Relaxed crystal structures

NbPtGe (Pnma), relaxed in PBE:
{"group": "Pnma", "cell": {"a": 6.498, "b": 3.969, "c": 7.584}, "sites": [["Nb", "4c", 0.0283, 0.25, 0.1701], ["Pt", "4c", 0.1543, 0.25, 0.5645], ["Ge", "4c", 0.2624, 0.25, 0.8757]]}

TiNbRu2 (Fm-3m), relaxed in PBE:
{"group": "Fm-3m", "cell": {"a": 6.259}, "sites": [["Nb", "4a", 0, 0, 0], ["Ti", "4b", 0.5, 0.5, 0.5], ["Ru", "8c", 0.25, 0.25, 0.25]]}

TiNbOs2 (Fm-3m), relaxed in PBE:
{"group": "Fm-3m", "cell": {"a": 6.286}, "sites": [["Nb", "4a", 0, 0, 0], ["Ti", "4b", 0.5, 0.5, 0.5], ["Os", "8c", 0.25, 0.25, 0.25]]}

HfNbRu2 (Fm-3m), relaxed in PBE:
{"group": "Fm-3m", "cell": {"a": 6.418}, "sites": [["Nb", "4a", 0, 0, 0], ["Hf", "4b", 0.5, 0.5, 0.5], ["Ru", "8c", 0.25, 0.25, 0.25]]}

Ti2TaNb2Ru5 (R-3m), relaxed in PBE:
{"group": "R-3m", "cell": {"a": 4.431, "c": 27.298}, "sites": [["Ta", "3a", 0, 0, 0], ["Nb", "6c", 0, 0, 0.1997], ["Ti", "6c", 0, 0, 0.4013], ["Ru", "6c", 0, 0, 0.0968], ["Ru", "6c", 0, 0, 0.3009], ["Ru", "3b", 0, 0, 0.5]]}

TiNbRu2 (R-3m), relaxed in PBE:
{"group": "R-3m", "cell": {"a": 4.423, "c": 21.708}, "sites": [["Nb", "6c", 0, 0, 0.1246], ["Ti", "6c", 0, 0, 0.3741], ["Ru", "3a", 0, 0, 0], ["Ru", "6c", 0, 0, 0.2525], ["Ru", "3b", 0, 0, 0.5]]}

TiNbRu2 (P4/mmm), relaxed in PBE:
{"group": "P4/mmm", "cell": {"a": 4.425, "c": 3.132}, "sites": [["Nb", "1a", 0, 0, 0], ["Ti", "1c", 0.5, 0.5, 0], ["Ru", "2e", 0, 0.5, 0.5]]}

HfTiNb2Ru4 (P4/mmm), relaxed in PBE:
{"group": "P4/mmm", "cell": {"a": 4.481, "c": 6.348}, "sites": [["Hf", "1a", 0, 0, 0], ["Ti", "1d", 0.5, 0.5, 0.5], ["Nb", "1c", 0.5, 0.5, 0], ["Nb", "1b", 0, 0, 0.5], ["Ru", "4i", 0, 0.5, 0.2571]]}
